Relaxed crystal structures

NiPt6Cu (Fm-3m), relaxed in r2SCAN:
{"group": "Fm-3m", "cell": {"a": 7.712}, "sites": [["Ni", "4a", 0, 0, 0], ["Pt", "24d", 0, 0.25, 0.25], ["Cu", "4b", 0.5, 0.5, 0.5]]}

NiPt6Be (Fm-3m), relaxed in r2SCAN:
{"group": "Fm-3m", "cell": {"a": 7.666}, "sites": [["Ni", "4a", 0, 0, 0], ["Pt", "24d", 0, 0.25, 0.25], ["Be", "4b", 0.5, 0.5, 0.5]]}

CoNiPt6 (Fm-3m), relaxed in r2SCAN:
{"group": "Fm-3m", "cell": {"a": 7.724}, "sites": [["Ni", "4a", 0, 0, 0], ["Pt", "24d", 0, 0.25, 0.25], ["Co", "4b", 0.5, 0.5, 0.5]]}

VPt6Be (Fm-3m), relaxed in r2SCAN:
{"group": "Fm-3m", "cell": {"a": 7.703}, "sites": [["V", "4a", 0, 0, 0], ["Pt", "24d", 0, 0.25, 0.25], ["Be", "4b", 0.5, 0.5, 0.5]]}

NiPt6Si (Fm-3m), relaxed in r2SCAN:
{"group": "Fm-3m", "cell": {"a": 7.732}, "sites": [["Ni", "4a", 0, 0, 0], ["Pt", "24d", 0, 0.25, 0.25], ["Si", "4b", 0.5, 0.5, 0.5]]}

Pt6BeAl (Fm-3m), relaxed in r2SCAN:
{"group": "Fm-3m", "cell": {"a": 7.707}, "sites": [["Al", "4a", 0, 0, 0], ["Pt", "24d", 0, 0.25, 0.25], ["Be", "4b", 0.5, 0.5, 0.5]]}

Pt6CuBe (Fm-3m), relaxed in r2SCAN:
{"group": "Fm-3m", "cell": {"a": 7.684}, "sites": [["Cu", "4a", 0, 0, 0], ["Pt", "24d", 0, 0.25, 0.25], ["Be", "4b", 0.5, 0.5, 0.5]]}
